Relaxed structures: Fddd Sc2S3(001) on Pnma Ca2Ge(011)

2 cells of Sc2S3(001) on 1 of Ca2Ge(011), with [100] along [100]; the film is strained by +3.1% and −1.7% in the plane and −0.5% along its normal. The learned potential PET-MAD placed the film on the substrate, for up to three pairs of terminations. DFT then relaxed up to 6 Å on each side of the interface, with the rest of the substrate held and the rest of the film rigid, and the same atoms of each slab alone.

The interface (48 Ca, 24 Ge, 48 S and 32 Sc atoms), relaxed in r2SCAN+rVV10:
152
Lattice="7.6155 0 0 0 10.2095 0 0 0 60.48" pbc="T T F"
Ca 3.221 3.78 7.579
Ca 0.574 8.887 7.586
Ca 6.296 1.536 8.282
Ca 5.124 6.643 8.281
Ge 1.701 1.372 8.53
Ge 2.105 6.477 8.528
Ca 0.832 4.005 9.711
Ge 5.499 4.047 9.663
Ca 2.976 9.109 9.707
Ge 5.92 9.154 9.665
Ca 3.775 2.023 10.937
Ca 0.034 7.133 10.941
Ca 0.181 0.772 11.416
Ca 3.627 5.876 11.414
Ca 6.441 3.888 12.559
Ca 4.983 8.993 12.559
Ge 1.877 3.675 12.672
Ge 1.931 8.78 12.672
Ge 5.685 1.345 13.922
Ge 5.738 6.449 13.922
Ca 2.633 1.132 14.035
Ca 1.175 6.237 14.035
Ca 3.948 4.218 15.118
Ca 7.475 9.322 15.118
Ca 0.141 3.081 15.727
Ca 3.667 8.185 15.727
Ca 4.983 1.061 16.809
Ca 6.441 6.166 16.809
Ge 1.931 0.849 16.923
Ge 1.877 5.954 16.923
Ge 5.685 3.623 18.172
Ge 5.738 8.728 18.172
Ca 2.633 3.411 18.286
Ca 1.175 8.515 18.286
Ca 7.475 1.391 19.368
Ca 3.948 6.496 19.368
Ca 3.667 0.254 19.978
Ca 0.141 5.359 19.978
Ca 4.983 3.339 21.06
Ca 6.441 8.444 21.06
Ge 1.931 3.127 21.174
Ge 1.877 8.232 21.174
Ge 5.738 0.796 22.423
Ge 5.685 5.901 22.423
Ca 1.175 0.584 22.537
Ca 2.633 5.689 22.537
Ca 7.475 3.669 23.619
Ca 3.948 8.774 23.619
Ca 3.667 2.532 24.229
Ca 0.141 7.637 24.229
Ca 6.441 0.513 25.311
Ca 4.983 5.617 25.311
Ge 1.877 0.3 25.425
Ge 1.931 5.405 25.425
Ge 5.738 3.075 26.674
Ge 5.685 8.179 26.674
Ca 1.17 2.885 26.936
Ca 2.634 7.994 26.932
Ca 4.049 0.745 27.678
Ca 7.377 5.848 27.677
Ca 3.846 4.757 28.404
Ca 7.574 9.865 28.413
Ge 1.261 4.511 29.888
Ca 5.007 7.804 29.941
Ge 2.55 9.621 29.889
Ca 6.404 2.709 29.963
Ge 5.026 0.332 30.434
Ge 6.417 5.453 30.439
Ca 2.272 2.072 30.893
Ca 1.544 7.176 30.885
Ca 4.001 4.823 32.539
Ca 7.423 9.929 32.539
S 0.019 2.319 32.766
Sc 0.002 4.814 32.816
S 3.757 7.419 32.776
Sc 3.811 9.915 32.81
S 3.843 2.25 33.027
S 0.023 7.356 33.043
S 1.862 4.838 34.588
S 5.81 4.807 34.63
S 1.946 9.925 34.581
S 5.61 9.928 34.633
Sc 1.904 2.276 34.682
Sc 5.685 7.372 34.687
Sc 5.713 2.266 34.793
Sc 1.89 7.383 34.792
S 0.052 2.266 36.423
S 3.751 2.266 36.449
S 3.846 7.37 36.429
S 7.551 7.372 36.447
Sc 0.003 4.82 36.556
Sc 3.793 9.926 36.556
Sc 1.899 2.266 38.26
S 1.817 4.814 38.349
Sc 5.707 7.37 38.26
S 5.624 9.919 38.349
S 5.786 4.824 38.35
S 1.979 9.929 38.35
Sc 3.801 4.819 40.042
Sc 7.609 9.923 40.042
S 0.107 2.265 40.116
S 3.693 2.266 40.115
S 3.914 7.37 40.116
S 7.5 7.371 40.115
Sc 7.609 4.818 40.188
Sc 3.801 9.923 40.188
S 1.981 4.815 41.882
S 5.619 4.827 41.88
S 1.811 9.931 41.88
S 5.789 9.92 41.882
Sc 1.899 2.269 41.97
Sc 5.707 7.373 41.97
Sc 3.803 4.819 43.744
Sc 7.611 9.924 43.744
S 0.08 2.261 43.835
S 3.714 2.275 43.836
S 3.888 7.366 43.835
S 7.522 7.38 43.836
Sc 5.705 2.265 45.525
Sc 1.898 7.37 45.525
S 2.009 4.818 45.601
S 5.598 4.818 45.599
S 1.79 9.923 45.599
S 5.817 9.922 45.601
Sc 1.897 2.266 45.675
Sc 5.705 7.371 45.675
S 3.882 2.272 47.367
S 7.526 2.262 47.365
S 0.074 7.376 47.367
S 3.719 7.367 47.365
Sc 3.804 4.818 47.454
Sc 7.612 9.923 47.454
Sc 5.705 2.266 49.16
Sc 1.897 7.37 49.16
S 1.97 4.835 49.309
S 5.631 4.804 49.31
S 1.823 9.909 49.31
S 5.778 9.94 49.309
S 3.855 2.251 51.026
S 7.552 2.279 51.025
S 0.048 7.356 51.026
S 3.744 7.384 51.025
Sc 7.608 4.819 51.116
Sc 3.8 9.923 51.116
Sc 3.798 4.819 51.164
Sc 7.606 9.923 51.164
Sc 5.704 2.267 52.627
Sc 1.896 7.372 52.627
S 5.724 4.693 52.869
S 1.872 4.944 52.871
S 1.916 9.798 52.869
S 5.68 10.049 52.871

The strained slab of Fddd Sc2S3(001) alone (48 S and 32 Sc atoms), relaxed in r2SCAN+rVV10:
80
Lattice="7.6155 0 0 0 10.2095 0 0 0 33.6" pbc="T T F"
S 3.818 2.161 6.788
S 7.584 2.412 6.786
S 0.012 7.266 6.788
S 3.778 7.517 6.787
Sc 7.608 4.84 7.03
Sc 3.799 9.945 7.031
Sc 1.893 2.286 8.495
Sc 5.702 2.286 8.537
Sc 1.899 7.39 8.539
Sc 5.705 7.391 8.496
S 5.76 4.824 8.632
S 1.84 4.851 8.634
S 1.95 9.927 8.633
S 5.646 9.957 8.634
S 0.064 2.303 10.349
S 3.725 2.271 10.348
S 3.872 7.407 10.348
S 7.534 7.377 10.35
Sc 7.607 4.838 10.497
Sc 3.799 9.943 10.497
Sc 1.897 2.286 12.203
Sc 5.705 7.39 12.203
S 1.815 4.834 12.292
S 5.784 4.844 12.293
S 1.977 9.949 12.293
S 5.622 9.939 12.292
Sc 3.799 4.839 13.985
Sc 7.607 9.943 13.985
S 0.104 2.285 14.059
S 3.691 2.286 14.058
Sc 7.607 4.838 14.131
S 3.912 7.389 14.059
S 7.498 7.391 14.058
Sc 3.799 9.943 14.131
S 1.979 4.835 15.825
S 5.617 4.846 15.823
S 5.787 9.94 15.825
S 1.809 9.951 15.823
Sc 1.897 2.288 15.913
Sc 5.705 7.393 15.913
Sc 3.801 4.839 17.688
Sc 7.609 9.944 17.688
S 0.078 2.281 17.778
S 3.712 2.295 17.779
S 3.886 7.386 17.778
S 7.52 7.4 17.779
Sc 5.703 2.285 19.468
S 2.007 4.838 19.544
S 5.596 4.838 19.542
Sc 1.896 7.39 19.468
S 1.788 9.943 19.542
S 5.815 9.942 19.544
Sc 1.895 2.286 19.618
Sc 5.703 7.391 19.618
S 3.88 2.292 21.31
S 7.524 2.282 21.308
S 0.072 7.396 21.31
S 3.716 7.387 21.308
Sc 3.802 4.838 21.397
Sc 7.61 9.943 21.397
Sc 5.703 2.285 23.104
Sc 1.895 7.39 23.104
S 5.629 4.824 23.253
S 1.968 4.855 23.252
S 1.821 9.929 23.253
S 5.776 9.96 23.252
S 3.853 2.271 24.969
S 7.55 2.299 24.968
S 0.045 7.376 24.969
S 3.742 7.404 24.968
Sc 3.796 4.838 25.107
Sc 7.606 4.838 25.059
Sc 3.798 9.943 25.059
Sc 7.604 9.943 25.107
Sc 5.702 2.287 26.57
Sc 1.894 7.392 26.57
S 5.722 4.713 26.812
S 1.87 4.964 26.814
S 1.914 9.818 26.812
S 5.678 10.069 26.814
